Relaxed point defects in MgZr2N3 (Immm)

Each is one defect in a periodic cell, named by the atoms that it adds and removes. Nearby atoms may have rearranged, and its site needn't be the most stable one. Unless it was free, the lattice is the bulk crystal's, which may come from another functional.

One interstitial He atom (HeMg2N6Zr4), relaxed in r2SCAN with the lattice free:
13
Lattice="-3.2426 0 -4.5142 -3.2428 0 4.5142 1.6214 4.9523 -2.2571" pbc="T T T"
Zr -3.22 3.337 -4.481
N -1.624 4.936 -4.479
N -3.225 3.119 -2.301
N 0.002 3.284 -2.256
Mg -1.467 4.936 -2.282
Mg 1.486 4.936 -2.295
Zr -4.842 1.583 -2.224
Zr -1.619 1.641 -2.219
He -3.229 4.936 -1.454
N -1.619 1.636 0.001
N -4.846 1.801 -0.044
Zr -3.24 3.279 0.038
N -1.595 4.936 0.047
